Relaxed structures from a DFT study of S on O's site in In2O3 (Ia-3)

They can include metastable forms and reference structures, such as a clean host or a free molecule. Learned potentials proposed many of the starting structures, and made any amorphous part.

A periodic cell (In64O95S), relaxed in HSE06:
160
Lattice="0 -10.157 -10.157 0 -10.157 10.157 -10.157 0 10.157" pbc="T T T"
In -2.195 -10.153 -7.602
O -0.971 -11.58 -6.424
O -1.416 -8.814 -6.038
In -2.549 -12.337 -5.082
In -0.003 -5.081 -5.077
O -1.418 -13.859 -4.135
O -3.649 -8.813 -4.109
O -4.108 -11.576 -3.733
O -1.339 -11.119 -3.656
O -0.976 -6.496 -3.737
In 0 -12.695 -2.887
In -2.233 -15.213 -2.513
In -2.878 -10.154 -2.542
In -2.197 -5.075 -2.546
In -5.072 -12.698 -2.196
In -0.001 -7.617 -2.202
O -3.74 -14.264 -1.412
O -6.401 -11.144 -1.411
O -1.34 -9.183 -1.428
O -0.972 -3.653 -1.353
O -0.978 -13.82 -1.345
O -4.103 -8.743 -1.341
O -3.645 -11.508 -0.971
O -1.424 -6.417 -0.98
O -1.401 -16.597 -0.872
In 0.001 -15.232 0.026
In -2.533 -13.039 0.011
In -7.6 -12.367 0.005
In -5.059 -10.166 0.003
In -2.531 -7.96 -0.006
In 0 -5.08 -0.013
In -2.541 -2.877 -0.017
O -3.669 -16.584 0.985
O -1.41 -11.502 0.968
O -6.474 -8.82 0.981
O -3.664 -6.421 0.952
O -1.435 -1.351 0.984
O -4.104 -13.818 1.34
O -6.039 -11.58 1.346
O -0.96 -8.733 1.322
O -4.117 -3.643 1.329
O -0.957 -18.913 1.369
O -1.343 -14.253 1.436
O -8.796 -11.152 1.438
O -3.722 -9.188 1.418
O -6.411 -6.033 1.429
O -1.342 -4.09 1.395
In -5.083 -7.628 2.17
In -0.008 -2.533 2.173
In -2.883 -15.24 2.542
In -7.263 -10.159 2.545
In -2.186 -10.176 2.521
In -2.902 -5.051 2.499
In -5.065 -12.702 2.883
In -10.152 -7.621 2.894
In -0.007 -7.599 2.864
In -5.087 -2.528 2.881
O -1.365 -6.027 3.559
O -4.11 -16.662 3.741
O -1.345 -16.21 3.658
O -6.408 -14.262 3.656
O -9.131 -13.745 3.689
O -0.96 -11.579 3.745
O -3.732 -11.136 3.653
O -8.804 -9.193 3.658
O -6.039 -8.738 3.736
O -4.17 -6.469 3.689
O -6.43 -4.096 3.657
O -3.742 -0.96 3.661
O -1.453 -8.834 4.048
O -3.65 -13.898 4.109
O -6.491 -11.502 4.105
O -8.739 -6.425 4.115
O -3.669 -3.725 4.094
In -10.134 -15.093 4.924
In -2.705 -7.348 4.918
In -5.082 -20.305 5.079
In -2.538 -17.431 5.081
In -5.077 -15.241 5.079
In -7.583 -13.024 5.095
In -2.536 -12.349 5.076
In -10.154 -10.159 5.079
In -5.094 -10.177 5.084
In -0.007 -10.138 5.097
In -7.618 -7.964 5.08
In -5.099 -5.052 5.085
In -7.628 -2.885 5.073
O -1.422 -13.886 6.047
O -8.729 -11.491 6.048
O -3.702 -8.834 6.034
O -6.519 -6.417 6.046
O -6.511 -16.58 6.056
O -6.034 -13.82 6.425
O -4.104 -11.583 6.425
O -9.191 -8.733 6.418
S -0.856 -6.678 6.36
O -6.063 -3.641 6.427
O -6.393 -19.348 6.508
O -3.738 -16.208 6.501
O -8.797 -14.235 6.478
O -1.347 -11.112 6.504
O -6.432 -9.186 6.503
O -3.786 -6.036 6.479
O -8.818 -4.118 6.498
In -5.073 -17.778 7.275
In -5.089 -7.612 7.271
In -7.285 -15.238 7.615
In -7.967 -10.155 7.618
In -2.881 -10.15 7.622
In -7.278 -5.08 7.615
In -5.08 -12.693 7.964
In -10.046 -17.908 8.218
O -3.733 -14.257 8.729
O -6.423 -11.124 8.737
O -8.816 -6.053 8.724
O -6.033 -16.654 8.813
O -8.771 -16.216 8.803
O -9.188 -11.583 8.815
O -1.334 -9.251 8.815
O -4.093 -8.731 8.807
O -6.052 -6.504 8.813
O -9.168 -1.443 8.82
O -6.505 -13.889 9.181
O -3.662 -11.494 9.186
O -8.733 -8.816 9.178
O -6.489 -3.745 9.186
O -8.654 -19.041 9.297
In -5.077 -15.227 10.142
In -7.62 -7.278 10.147
In -7.572 -17.415 10.198
In -7.617 -12.348 10.16
In -10.152 -10.153 10.151
In -5.082 -10.152 10.156
In -2.54 -7.974 10.192
In -5.077 -5.088 10.159
In -10.146 -0.057 10.203
O -8.735 -13.885 11.135
O -6.501 -8.812 11.129
O -8.732 -3.744 11.112
O -9.173 -16.661 11.522
O -6.053 -11.57 11.502
O -9.181 -6.499 11.472
O -8.812 -11.119 11.583
O -3.739 -9.19 11.587
O -6.413 -6.055 11.566
In -10.15 -12.69 12.362
In -5.087 -7.62 12.362
In -7.965 -15.236 12.706
In -7.284 -10.145 12.706
In -7.929 -5.074 12.663
O -8.833 -9.165 13.834
O -9.191 -13.822 13.892
O -6.068 -8.727 13.899
O -8.71 -6.391 14.205
O -6.506 -11.493 14.265
In -7.642 -7.95 15.255
O -8.745 -11.528 16.2
O -9.115 -8.821 16.649
In -10.155 -12.699 17.426
In -7.921 -10.211 17.768

A periodic cell (In64O95S, charge +1, net moment 1 μB), relaxed in HSE06:
160
Lattice="0 -10.157 -10.157 0 -10.157 10.157 -10.157 0 10.157" pbc="T T T"
In -2.191 -10.158 -7.618
O -0.972 -11.583 -6.429
O -1.414 -8.826 -6.061
In -2.548 -12.349 -5.085
In 0 -10.167 -5.086
O -1.452 -13.888 -4.109
O -3.664 -8.759 -4.097
O -0.886 -6.583 -3.803
O -4.112 -11.552 -3.739
O -1.354 -11.118 -3.666
In -0.025 -12.697 -2.879
In -1.792 -5.144 -2.617
In -2.214 -15.233 -2.539
In -2.885 -10.148 -2.539
In -0.025 -17.775 -2.202
In -5.075 -12.69 -2.198
O -3.744 -14.26 -1.411
O -6.419 -11.123 -1.428
O -1.346 -9.19 -1.416
O -0.991 -13.813 -1.339
O -4.108 -8.725 -1.339
O -0.914 -3.636 -1.327
O -1.452 -16.583 -0.974
O -3.657 -11.495 -0.976
O -1.325 -6.453 -0.958
In -5.075 -15.232 0.008
In -0.028 -15.236 -0.001
In -2.549 -13.036 0.005
In -7.61 -12.353 -0.005
In -5.08 -10.16 -0.001
In -0.013 -10.159 0.012
In -2.54 -7.953 -0.001
In -2.493 -2.853 0.02
In -5.236 -5.119 0.12
O -3.658 -16.584 1.001
O -1.428 -11.499 0.977
O -6.508 -8.826 0.973
O -3.682 -6.431 0.977
O -1.416 -1.335 0.971
O -0.972 -18.9 1.338
O -6.05 -11.583 1.336
O -0.976 -8.728 1.345
O -4.108 -3.66 1.271
O -1.353 -14.261 1.433
O -4.107 -13.816 1.359
O -8.818 -11.131 1.415
O -3.733 -9.194 1.416
O -1.341 -4.105 1.41
O -6.467 -6.102 1.486
In -0.013 -12.691 2.197
In -5.068 -7.652 2.207
In -7.279 -10.165 2.533
In -2.195 -10.155 2.541
In -2.881 -5.092 2.523
In -2.887 -15.226 2.554
In -5.084 -12.688 2.884
In -10.149 -7.633 2.87
In -5.071 -2.529 2.871
O -6.424 -14.26 3.644
O -1.342 -6.05 3.646
O -6.41 -4.099 3.636
O -1.337 -16.213 3.651
O -9.201 -13.826 3.731
O -0.972 -11.577 3.741
O -3.733 -11.132 3.651
O -8.813 -9.189 3.658
O -6.054 -8.738 3.734
O -4.106 -6.502 3.731
O -3.734 -0.961 3.656
O -4.102 -16.647 3.784
O -3.664 -13.89 4.14
O -6.511 -11.496 4.097
O -1.422 -8.814 4.11
O -8.717 -6.431 4.083
O -3.655 -3.73 4.062
In -2.519 -17.457 5.04
In -7.667 -13.029 5.046
In -5.077 -20.295 5.079
In -5.114 -15.203 5.085
In -2.535 -12.354 5.081
In -0.001 -10.151 5.075
In -5.076 -10.136 5.052
In -7.611 -7.967 5.076
In -2.542 -7.27 5.077
In -5.076 -5.081 5.063
In -0.021 -5.08 5.083
In -7.588 -2.872 5.077
O -1.318 -13.892 5.991
O -6.499 -6.426 6.044
O -6.491 -16.557 6.076
O -8.753 -11.502 6.05
O -3.656 -8.803 6.05
O -6.155 -13.768 6.386
O -4.127 -11.533 6.396
O -9.178 -8.748 6.417
O -0.989 -6.499 6.419
O -6.029 -3.655 6.411
O -6.424 -19.328 6.503
O -8.86 -14.267 6.503
O -1.35 -11.144 6.499
O -6.423 -9.196 6.497
O -3.746 -6.043 6.494
O -8.791 -4.116 6.492
O -3.738 -16.172 6.555
In -5.119 -17.773 7.318
In -5.077 -7.625 7.272
In -7.326 -15.225 7.633
In -2.886 -10.159 7.612
In -7.99 -10.149 7.606
In -7.252 -5.081 7.614
In -5.268 -12.528 7.859
In -10.105 -7.673 7.989
S -3.898 -14.564 8.308
O -8.86 -16.209 8.738
O -1.356 -9.198 8.735
O -8.792 -6.052 8.732
O -9.206 -11.571 8.812
O -6.469 -11.063 8.767
O -4.114 -8.77 8.819
O -6.031 -6.506 8.818
O -9.174 -1.415 8.81
O -6.146 -16.688 8.852
O -8.76 -18.98 9.179
O -6.562 -13.864 9.197
O -3.693 -11.575 9.166
O -8.721 -8.825 9.208
O -6.497 -3.735 9.181
In -7.674 -17.467 10.173
In -7.659 -12.338 10.178
In -5.072 -10.16 10.185
In 0 -10.157 10.15
In -2.547 -7.965 10.161
In -7.592 -7.278 10.162
In -10.106 -5.086 10.193
O -8.759 -13.896 11.133
O -6.49 -8.815 11.146
O -8.719 -3.734 11.143
O -9.21 -16.654 11.496
O -6.055 -11.581 11.501
O -9.162 -6.511 11.514
O -8.822 -11.12 11.59
O -3.732 -9.189 11.586
O -6.41 -6.051 11.584
In -5.074 -7.611 12.369
In -10.143 -2.536 12.356
In -7.978 -15.221 12.695
In -7.275 -10.149 12.706
In -7.953 -5.091 12.707
In -10.154 -7.621 13.047
O -8.81 -9.18 13.821
O -9.157 -13.79 13.881
O -6.047 -8.718 13.904
O -6.487 -11.487 14.262
O -8.736 -6.418 14.279
In -10.094 -15.232 15.166
In -7.62 -7.949 15.246
O -8.719 -11.488 16.195
O -9.192 -8.734 16.581
In -10.109 -12.667 17.41
In -7.958 -10.147 17.775

A periodic cell (In64O95S, charge +2), relaxed in HSE06:
160
Lattice="0 -10.157 -10.157 0 -10.157 10.157 -10.157 0 10.157" pbc="T T T"
In -2.205 -10.167 -7.583
O -0.975 -11.607 -6.401
O -1.43 -8.83 -6.029
In -2.537 -12.381 -5.067
O -1.399 -14.036 -4.082
O -3.711 -8.823 -4.113
O -0.972 -6.487 -3.751
O -4.121 -11.584 -3.73
O -1.355 -11.203 -3.656
In -2.891 -10.166 -2.55
In -2.198 -5.074 -2.549
In -2.276 -15.134 -2.447
In -5.091 -12.685 -2.184
In -0.001 -7.617 -2.222
In -0.016 -17.747 -1.597
O -1.351 -9.187 -1.467
O -3.784 -14.23 -1.388
O -6.404 -11.138 -1.403
O -4.131 -8.738 -1.36
O -0.991 -13.786 -1.318
O -0.972 -3.64 -1.347
O -3.66 -11.491 -0.965
O -1.419 -6.417 -0.997
O -1.523 -16.487 -0.901
In -2.565 -13.006 0.043
In -7.605 -12.368 0.025
In -5.073 -10.153 0.007
In 0.001 -10.152 -0.034
In -2.544 -7.953 -0.039
In -2.542 -2.891 -0.004
In -0.016 -0.081 0.06
O -3.673 -16.576 0.989
O -1.407 -11.492 0.954
O -6.507 -8.814 0.971
O -3.66 -6.424 0.959
O -1.445 -1.364 1.01
O -0.96 -18.888 1.35
O -6.051 -11.571 1.348
O -0.979 -8.731 1.28
O -4.101 -3.657 1.349
O -4.112 -13.818 1.353
O -8.812 -11.146 1.436
O -3.744 -9.176 1.401
O -6.406 -6.027 1.441
O -1.333 -4.124 1.414
O -1.352 -14.229 1.455
In -5.086 -7.625 2.176
In -0.016 -2.552 2.193
In -7.276 -10.154 2.549
In -2.225 -10.189 2.472
In -2.877 -5.076 2.516
In -2.886 -15.237 2.558
In -5.08 -12.697 2.886
In -10.156 -7.619 2.907
In -5.074 -2.543 2.884
O -6.415 -14.263 3.65
O -3.743 -11.133 3.646
O -4.116 -16.663 3.74
O -1.341 -16.21 3.659
O -9.147 -13.776 3.707
O -1.001 -11.626 3.708
O -8.815 -9.186 3.659
O -6.043 -8.736 3.731
O -4.143 -6.487 3.705
O -1.355 -6.068 3.666
O -6.402 -4.098 3.676
O -3.741 -0.993 3.675
O -1.44 -8.868 3.981
O -3.658 -13.897 4.113
O -6.504 -11.499 4.107
O -8.722 -6.411 4.131
O -3.631 -3.751 4.118
In -0.016 -10.226 4.945
In -2.659 -7.399 4.904
In -10.092 -15.169 4.956
In -2.55 -17.435 5.082
In -5.071 -15.229 5.08
In -0.001 -15.219 5.082
In -7.589 -13.033 5.085
In -2.559 -12.355 5.078
In -10.153 -10.175 5.082
In -5.1 -10.181 5.08
In -7.604 -7.96 5.081
In -5.048 -5.064 5.085
In -7.608 -2.868 5.087
In -5.095 -0.019 5.079
O -6.507 -16.572 6.037
O -3.689 -8.843 6.029
O -6.424 -6.419 6.045
O -1.417 -13.87 6.054
O -8.736 -11.515 6.052
S -0.398 -7.252 6.251
O -6.045 -13.817 6.425
O -4.098 -11.582 6.424
O -9.188 -8.746 6.406
O -6.026 -3.661 6.428
O -6.559 -19.313 6.464
O -3.74 -16.214 6.501
O -8.807 -14.281 6.485
O -1.326 -11.08 6.474
O -6.426 -9.182 6.5
O -3.543 -6.105 6.473
O -8.798 -4.049 6.502
In -5.098 -17.771 7.266
In -10.134 -12.717 7.281
In -0.016 -12.674 7.272
In -5.061 -7.631 7.273
In -7.273 -15.229 7.622
In -7.959 -10.16 7.611
In -2.871 -10.158 7.615
In -7.263 -5.073 7.609
In -5.072 -12.697 7.961
O -3.733 -14.263 8.733
O -6.414 -11.13 8.728
O -8.802 -6.052 8.694
O -6.057 -16.647 8.806
O -9.177 -11.593 8.81
O -4.091 -8.744 8.805
O -6.023 -6.493 8.798
O -9.178 -1.422 8.821
O -8.796 -16.141 8.87
O -1.356 -9.226 8.858
O -8.666 -19.008 9.176
O -6.499 -13.892 9.186
O -3.643 -11.498 9.181
O -8.737 -8.818 9.161
O -6.51 -3.735 9.19
In -5.078 -10.173 10.149
In -7.613 -7.285 10.121
In -10.153 -5.081 10.121
In -7.555 -17.391 10.209
In -5.068 -15.222 10.152
In -10.15 -15.139 10.239
In -7.606 -12.346 10.151
In -2.61 -7.989 10.222
In -5.1 -5.075 10.175
O -6.489 -8.814 11.108
O -8.746 -3.736 11.112
O -8.706 -13.872 11.171
O -9.182 -6.497 11.443
O -9.196 -16.661 11.511
O -6.042 -11.585 11.499
O -8.815 -11.119 11.561
O -3.749 -9.21 11.603
O -6.422 -6.062 11.558
In -5.081 -7.615 12.346
In -10.132 -12.681 12.356
In -7.931 -5.056 12.635
In -7.945 -15.231 12.733
In -7.264 -10.168 12.662
In -10.153 -7.623 12.957
O -8.802 -9.184 13.772
O -9.172 -13.796 13.912
O -6.023 -8.759 13.866
O -8.699 -6.403 14.148
O -6.512 -11.497 14.266
In -7.543 -7.903 15.097
O -8.74 -11.395 16.212
O -9.42 -8.447 16.269
In -7.915 -10.219 17.817

A periodic cell (In64O95S, charge +3, net moment 1 μB), relaxed in HSE06:
160
Lattice="0 -10.157 -10.157 0 -10.157 10.157 -10.157 0 10.157" pbc="T T T"
In -2.193 -10.16 -7.615
O -0.957 -11.599 -6.411
O -1.409 -8.826 -6.064
In -2.55 -12.349 -5.085
O -1.347 -13.887 -4.085
O -3.644 -8.822 -4.131
O -4.113 -11.575 -3.739
O -1.373 -11.101 -3.676
O -0.973 -6.51 -3.749
In -0.137 -12.581 -2.792
In -2.25 -15.229 -2.544
In -2.899 -10.147 -2.539
In -2.197 -5.077 -2.54
In -5.105 -12.693 -2.209
In -0.003 -7.624 -2.203
O -3.76 -14.257 -1.425
O -6.433 -11.106 -1.423
O -1.349 -9.188 -1.43
O -1.047 -13.795 -1.307
O -4.113 -8.729 -1.344
O -0.975 -3.645 -1.331
O -1.324 -16.593 -1.003
O -3.673 -11.492 -0.988
O -1.429 -6.414 -0.978
In -2.597 -12.996 0.025
In -7.621 -12.35 0.005
In -5.064 -10.173 -0.003
In -10.147 -10.148 0.028
In -0.003 -10.133 0.012
In -2.533 -7.956 -0.008
In -0.002 -5.082 0.011
In -2.516 -2.872 0.008
In -5.037 -5.065 0.091
In -0.138 -15.159 0.165
O -3.627 -16.566 0.934
O -1.424 -11.486 0.971
O -6.476 -8.858 0.997
O -3.652 -6.423 0.986
O -1.41 -1.333 0.988
O -0.956 -18.874 1.332
O -4.119 -13.827 1.333
O -6.044 -11.583 1.332
O -0.977 -8.727 1.334
O -8.806 -11.118 1.424
O -3.733 -9.185 1.411
O -6.415 -6.07 1.438
O -1.33 -4.1 1.44
O -4.082 -3.634 1.362
O -1.385 -14.193 1.496
In -5.042 -7.638 2.222
In -2.891 -15.248 2.535
In -7.265 -10.158 2.54
In -2.199 -10.151 2.534
In -2.889 -5.061 2.543
In -5.042 -12.671 2.849
In -10.15 -7.624 2.875
In -5.078 -2.529 2.898
O -1.328 -16.213 3.631
O -6.412 -14.243 3.632
O -1.374 -6.089 3.601
O -6.408 -4.101 3.649
O -4.076 -16.68 3.706
O -0.98 -11.581 3.738
O -3.728 -11.124 3.661
O -8.808 -9.202 3.658
O -6.046 -8.726 3.739
O -4.121 -6.484 3.738
O -3.728 -0.974 3.653
O -9.171 -13.829 3.85
O -3.648 -13.885 4.084
O -6.471 -11.458 4.076
O -1.426 -8.822 4.102
O -8.737 -6.434 4.05
O -3.64 -3.743 4.134
In -5.028 -15.245 4.972
In -7.563 -12.955 4.967
In -2.6 -7.304 5.038
In -0.121 -5.117 4.971
In -2.513 -17.442 5.069
In -0.003 -15.231 5.069
In -2.534 -12.354 5.082
In -10.153 -10.174 5.062
In -5.065 -10.135 5.072
In -7.622 -7.967 5.074
In -5.099 -5.078 5.089
In -7.62 -2.885 5.083
O -6.427 -16.567 6
O -1.431 -13.895 6.053
O -8.769 -11.668 6.097
O -3.671 -8.815 6.061
O -6.525 -6.431 6.051
O -6.067 -13.71 6.348
O -4.115 -11.581 6.415
O -9.19 -8.796 6.416
O -1.053 -6.519 6.373
O -6.067 -3.662 6.421
O -6.434 -19.324 6.482
O -3.768 -16.19 6.502
O -1.349 -11.118 6.502
O -6.433 -9.209 6.497
O -3.761 -6.055 6.503
O -8.832 -4.113 6.497
O -9.012 -14.622 6.958
In -5.039 -17.843 7.238
In -0.006 -12.689 7.279
In -5.107 -7.62 7.284
In -6.668 -15.216 7.591
In -7.961 -10.165 7.628
In -2.919 -10.178 7.607
In -7.298 -5.08 7.618
In -0.207 -7.848 7.802
In -5.041 -12.621 7.993
S -9.08 -15.733 8.081
O -3.773 -14.279 8.725
O -8.83 -6.051 8.747
O -9.195 -11.568 8.833
O -6.432 -11.138 8.751
O -1.399 -9.251 8.769
O -4.113 -8.737 8.815
O -6.067 -6.496 8.816
O -9.19 -1.358 8.819
O -6.084 -16.741 8.866
O -8.786 -18.798 9.127
O -6.439 -13.894 9.212
O -3.649 -11.493 9.208
O -8.738 -8.813 9.178
O -6.525 -3.726 9.183
In -5.1 -5.076 10.144
In -7.622 -12.341 10.174
In -5.082 -10.149 10.173
In -2.552 -7.974 10.171
In -7.622 -7.277 10.155
In -7.563 -17.523 10.268
O -8.747 -13.882 11.133
O -6.499 -8.815 11.125
O -8.737 -3.725 11.186
O -9.173 -16.639 11.388
O -6.048 -11.586 11.5
O -9.174 -6.497 11.519
O -8.811 -11.114 11.579
O -3.727 -9.182 11.583
O -6.406 -6.056 11.588
In -5.078 -7.626 12.335
In -10.14 -12.648 12.377
In -10.152 -2.539 12.366
In -7.947 -15.214 12.701
In -7.265 -10.154 12.694
In -7.951 -5.099 12.701
In -10.154 -7.646 13.024
O -8.81 -9.182 13.801
O -9.179 -13.814 13.888
O -6.047 -8.724 13.891
O -6.503 -11.495 14.265
O -8.757 -6.409 14.304
In -10.153 -10.195 15.199
In -5.08 -10.164 15.217
In -7.62 -7.967 15.215
O -8.737 -11.514 16.211
O -9.197 -8.792 16.533
In -7.955 -10.161 17.756

A periodic cell (In64O95S, charge +4), relaxed in HSE06:
160
Lattice="0 -10.157 -10.157 0 -10.157 10.157 -10.157 0 10.157" pbc="T T T"
In -2.327 -9.958 -7.395
O -1.035 -11.509 -6.656
O -1.383 -8.766 -5.958
In -2.571 -12.371 -5.069
O -1.422 -13.88 -4.118
O -3.648 -8.813 -4.123
O -4.139 -11.578 -3.72
O -1.362 -11.133 -3.736
O -0.955 -6.493 -3.723
In -0.004 -12.698 -2.876
In -2.894 -10.159 -2.556
In -2.208 -5.163 -2.575
In -2.212 -15.215 -2.543
In -0.012 -17.731 -2.242
In -5.1 -12.719 -2.196
O -3.743 -14.257 -1.418
O -6.655 -11.204 -1.389
O -1.358 -9.176 -1.443
O -4.135 -8.745 -1.355
O -0.987 -13.809 -1.344
O -0.578 -3.775 -1.244
O -1.425 -16.575 -0.982
O -3.749 -11.496 -0.973
O -1.42 -6.379 -0.954
O -0.837 -1.593 -0.203
In -0.015 -15.236 -0.005
In -2.562 -13.032 0
In -0.004 -10.164 -0.004
In -5.115 -10.14 -0.011
In -2.559 -7.976 -0.011
In -5.09 -5.121 0.002
In -2.717 -2.935 0.073
In -7.482 -12.493 0.169
O -3.647 -16.588 0.985
O -1.444 -11.495 0.965
O -6.535 -8.83 0.966
O -3.637 -6.406 0.968
O -4.122 -13.816 1.347
O -8.839 -11.141 1.342
O -0.988 -8.727 1.318
O -1.054 -18.925 1.449
O -1.345 -14.262 1.421
O -6.038 -11.565 1.381
O -3.766 -9.179 1.407
O -6.422 -6.071 1.424
O -1.374 -3.926 1.392
O -4.169 -3.697 1.376
In -0.011 -12.698 2.193
In -5.075 -7.623 2.205
In -2.879 -15.225 2.536
In -2.216 -10.152 2.507
In -7.251 -10.148 2.57
In -2.904 -5.075 2.568
In -5.068 -12.702 2.904
In -10.132 -7.594 2.926
In -0.03 -7.619 2.884
In -5.117 -2.543 2.899
O -8.826 -9.211 3.63
O -1.328 -5.998 3.614
O -6.422 -4.133 3.648
O -4.098 -16.65 3.738
O -1.341 -16.211 3.662
O -6.408 -14.254 3.682
O -3.757 -11.098 3.65
O -6.051 -8.729 3.743
O -4.111 -6.496 3.737
O -3.76 -0.978 3.694
O -9.157 -13.805 3.818
O -0.962 -11.573 3.755
O -3.656 -13.887 4.108
O -6.493 -11.497 4.123
O -1.46 -8.772 4.064
O -8.706 -6.432 4.089
O -3.683 -3.725 4.106
In -2.62 -12.304 5.034
In -0.016 -10.032 5.004
In -10.136 -5.139 5.045
In -7.553 -2.912 5.042
In -2.556 -17.405 5.092
In -10.156 -15.228 5.106
In -5.075 -15.227 5.078
In -7.59 -13.031 5.129
In -10.131 -10.162 5.082
In -5.078 -10.137 5.102
In -7.602 -7.97 5.091
In -2.561 -7.254 5.074
In -5.088 -5.096 5.09
O -6.489 -16.562 6.046
O -1.511 -13.918 6.048
O -8.75 -11.498 6.046
O -3.644 -8.805 6.067
O -6.513 -6.424 6.061
O -6.023 -13.811 6.439
O -1.369 -11.018 6.386
O -9.172 -8.732 6.409
O -0.993 -6.489 6.397
O -8.816 -4.103 6.439
O -6.069 -3.676 6.436
O -6.368 -19.294 6.469
O -3.746 -16.208 6.498
O -8.807 -14.262 6.538
O -4.083 -11.553 6.474
O -6.415 -9.191 6.513
O -3.743 -6.041 6.501
In -0.026 -12.629 6.641
In -5.06 -17.758 7.264
In -5.071 -7.623 7.275
In -7.269 -15.236 7.62
In -7.956 -10.166 7.624
In -2.854 -10.131 7.645
In -7.285 -5.107 7.623
In -5.081 -12.683 7.964
In -10.134 -7.639 7.961
O -8.805 -16.249 8.741
O -3.612 -14.259 8.736
O -6.41 -11.143 8.74
O -6.038 -16.658 8.806
O -9.182 -11.584 8.812
O -1.282 -9.151 8.784
O -4.092 -8.764 8.822
O -6.027 -6.517 8.815
O -8.801 -6.071 8.772
O -8.666 -19.038 9.118
S -9.991 -2.412 9.071
O -6.443 -13.902 9.195
O -8.735 -8.829 9.184
O -6.492 -3.779 9.201
O -3.624 -11.502 9.279
In -2.576 -7.934 10.132
In -7.569 -7.314 10.138
In -7.59 -17.413 10.151
In -7.619 -12.37 10.159
In -5.103 -10.161 10.168
In -5.05 -5.107 10.156
In -10.032 -19.968 10.324
In -10.123 -5.278 10.328
O -8.732 -13.923 11.127
O -6.484 -8.829 11.133
O -8.704 -3.821 11.258
O -9.207 -16.723 11.472
O -6.051 -11.591 11.505
O -8.822 -11.146 11.577
O -3.733 -9.193 11.589
O -9.117 -6.589 11.555
O -6.404 -6.065 11.581
In -5.086 -7.607 12.362
In -10.045 -2.594 12.445
In -7.962 -15.242 12.677
In -7.286 -10.163 12.684
In -7.893 -5.144 12.781
O -8.807 -9.15 13.79
O -9.201 -13.802 13.915
O -6.048 -8.742 13.883
O -6.505 -11.497 14.265
O -8.754 -6.411 14.286
In -5.086 -10.154 15.239
In -7.586 -7.916 15.191
O -8.644 -11.402 16.178
O -9.162 -8.691 16.555
In -7.863 -10.05 17.663
